Relaxed structures from a DFT study of CH3NCNCH3 adsorbed on Si-terminated CoSi2(111)

They can include metastable forms and reference structures, such as a clean host or a free molecule. Learned potentials proposed many of the starting structures, and made any amorphous part.

A slab (C3Co36H6N2Si72), relaxed in rev-vdW-DF2 with the first 54 atoms held:
119
Lattice="11.3475 0 0 -5.6737 9.8272 0 0 0 27.5" pbc="T T F"
Si 0 2.184 6
Si 3.783 2.184 6
Si 7.565 2.184 6
Si -1.891 5.46 6
Si 1.891 5.46 6
Si 5.674 5.46 6
Si -3.782 8.735 6
Si 0 8.735 6
Si 3.783 8.735 6
Co 1.891 1.092 6.772
Co 5.674 1.092 6.772
Co 9.456 1.092 6.772
Co 0 4.368 6.772
Co 3.783 4.368 6.772
Co 7.565 4.368 6.772
Co -1.891 7.643 6.772
Co 1.891 7.643 6.772
Co 5.674 7.643 6.772
Si 0 0 7.544
Si 3.783 0 7.544
Si 7.565 0 7.544
Si -1.891 3.276 7.544
Si 1.891 3.276 7.544
Si 5.674 3.276 7.544
Si -3.783 6.552 7.544
Si 0 6.552 7.544
Si 3.783 6.552 7.544
Si 1.891 1.092 9.088
Si 5.674 1.092 9.088
Si 9.456 1.092 9.088
Si 0 4.368 9.088
Si 3.783 4.368 9.088
Si 7.565 4.368 9.088
Si -1.891 7.643 9.088
Si 1.891 7.643 9.088
Si 5.674 7.643 9.088
Co 0 0 9.861
Co 3.783 0 9.861
Co 7.565 0 9.861
Co -1.891 3.276 9.861
Co 1.891 3.276 9.861
Co 5.674 3.276 9.861
Co -3.783 6.552 9.861
Co 0 6.552 9.861
Co 3.783 6.552 9.861
Si 0 2.184 10.633
Si 3.783 2.184 10.633
Si 7.565 2.184 10.633
Si -1.891 5.46 10.633
Si 1.891 5.46 10.633
Si 5.674 5.46 10.633
Si -3.782 8.735 10.633
Si 0 8.735 10.633
Si 3.783 8.735 10.633
Si -1.865 3.255 12.185
Si 1.919 3.256 12.193
Si 5.703 3.251 12.191
Si -3.758 6.53 12.189
Si 0.028 6.534 12.19
Si 3.807 6.536 12.192
Si -5.649 9.809 12.185
Si -1.863 9.808 12.191
Si 1.926 9.811 12.197
Co 0.025 2.166 12.942
Co 3.81 2.164 12.943
Co 7.59 2.169 12.947
Co -1.866 5.444 12.941
Co 1.916 5.445 12.942
Co 5.693 5.438 12.925
Co -3.757 8.716 12.939
Co 0.025 8.718 12.94
Co 3.811 8.716 12.945
Si 1.905 1.074 13.692
Si 5.7 1.077 13.716
Si 9.478 1.077 13.717
Si 0.015 4.349 13.694
Si 3.8 4.352 13.71
Si 7.587 4.354 13.7
Si -1.867 7.632 13.703
Si 1.915 7.634 13.715
Si 5.695 7.63 13.7
Si 5.683 5.44 15.231
Si -3.746 8.7 15.25
Si 0.008 2.162 15.257
Si 3.805 2.167 15.257
Si 7.599 2.175 15.272
Si 1.909 5.449 15.257
Si -1.883 5.471 15.252
Si 0.02 8.72 15.253
Si 3.813 8.734 15.271
Co 1.899 1.061 15.983
Co 5.698 1.084 16.025
Co -0.003 4.355 15.985
Co 3.799 4.354 16.016
Co 7.567 4.369 15.997
Co -1.863 7.638 16.015
Co 1.917 7.632 16.024
Co 5.696 7.61 15.997
Co 9.485 1.088 16.065
Si 1.902 3.265 16.636
Si 5.682 3.275 16.688
Si 9.421 3.333 16.735
Si -3.771 6.541 16.686
Si 0.019 6.538 16.689
Si 3.802 6.535 16.682
Si 5.72 9.739 16.731
Si -1.878 9.825 16.69
Si 1.883 9.802 16.659
C 10 1.388 17.908
N 10.86 0.471 18.386
N 9.635 2.59 18.39
C 0.242 0.464 19.655
H 0.977 1.282 19.712
C -1.34 3.226 19.655
H -0.26 3.43 19.712
H -1.877 4.182 19.715
H -4.892 9.336 19.719
H 10.896 0.527 20.503
H 9.701 2.604 20.507

A slab (C3Co36H6N2Si72), relaxed in rev-vdW-DF2 with the first 54 atoms held:
119
Lattice="11.3475 0 0 -5.6737 9.8272 0 0 0 27.5" pbc="T T F"
Si 0 2.184 6
Si 3.783 2.184 6
Si 7.565 2.184 6
Si -1.891 5.46 6
Si 1.891 5.46 6
Si 5.674 5.46 6
Si -3.782 8.735 6
Si 0 8.735 6
Si 3.783 8.735 6
Co 1.891 1.092 6.772
Co 5.674 1.092 6.772
Co 9.456 1.092 6.772
Co 0 4.368 6.772
Co 3.783 4.368 6.772
Co 7.565 4.368 6.772
Co -1.891 7.643 6.772
Co 1.891 7.643 6.772
Co 5.674 7.643 6.772
Si 0 0 7.544
Si 3.783 0 7.544
Si 7.565 0 7.544
Si -1.891 3.276 7.544
Si 1.891 3.276 7.544
Si 5.674 3.276 7.544
Si -3.783 6.552 7.544
Si 0 6.552 7.544
Si 3.783 6.552 7.544
Si 1.891 1.092 9.088
Si 5.674 1.092 9.088
Si 9.456 1.092 9.088
Si 0 4.368 9.088
Si 3.783 4.368 9.088
Si 7.565 4.368 9.088
Si -1.891 7.643 9.088
Si 1.891 7.643 9.088
Si 5.674 7.643 9.088
Co 0 0 9.861
Co 3.783 0 9.861
Co 7.565 0 9.861
Co -1.891 3.276 9.861
Co 1.891 3.276 9.861
Co 5.674 3.276 9.861
Co -3.783 6.552 9.861
Co 0 6.552 9.861
Co 3.783 6.552 9.861
Si 0 2.184 10.633
Si 3.783 2.184 10.633
Si 7.565 2.184 10.633
Si -1.891 5.46 10.633
Si 1.891 5.46 10.633
Si 5.674 5.46 10.633
Si -3.782 8.735 10.633
Si 0 8.735 10.633
Si 3.783 8.735 10.633
Si -1.857 3.256 12.192
Si 1.918 3.262 12.186
Si 5.701 3.26 12.188
Si -3.731 6.545 12.192
Si 0.031 6.528 12.191
Si 3.821 6.534 12.183
Si -5.646 9.808 12.194
Si -1.889 9.819 12.198
Si 1.913 9.799 12.192
Co 0.031 2.17 12.944
Co 7.59 2.16 12.928
Co -1.852 5.44 12.944
Co 1.925 5.447 12.941
Co 5.73 5.459 12.909
Co 0.002 8.717 12.924
Co 3.808 8.711 12.944
Co 3.799 2.181 12.963
Co -3.775 8.72 12.971
Si 1.911 1.083 13.737
Si 5.685 1.077 13.688
Si 9.483 1.075 13.704
Si 7.598 4.342 13.702
Si 0.042 4.354 13.726
Si 3.823 4.377 13.688
Si -1.883 7.626 13.723
Si 1.898 7.63 13.691
Si 5.677 7.623 13.754
Si 7.618 2.129 15.232
Si 5.796 5.443 15.191
Si -0.027 8.716 15.233
Si 0.004 2.156 15.257
Si 3.789 2.215 15.281
Si -1.852 5.41 15.264
Si 1.947 5.449 15.251
Si -3.828 8.711 15.301
Si 3.782 8.72 15.26
Co 5.67 1.06 15.981
Co 9.486 1.066 16.015
Co 0.083 4.334 16.033
Co 7.599 4.301 16.015
Co 3.938 4.48 15.974
Co -1.918 7.613 16.027
Co 1.857 7.661 15.973
Co 1.904 1.106 16.052
Co 5.601 7.544 16.108
Si 5.724 3.165 16.696
Si -1.845 3.266 16.71
Si -0.013 6.541 16.653
Si 7.574 6.504 16.71
Si -1.889 9.804 16.675
Si 1.883 9.814 16.668
Si 5.682 9.774 16.724
Si 1.975 3.293 16.842
Si 3.576 6.628 16.953
C 3.299 4.299 17.866
N 4.652 3.904 18.012
N 3.042 5.595 18.351
H 5.728 5.634 18.737
C 5.428 4.621 19.051
H 6.335 4.036 19.256
H 1.152 5.274 19.253
C 2.08 5.851 19.411
H 1.824 6.921 19.409
H 4.814 4.696 19.958
H 2.49 5.589 20.402
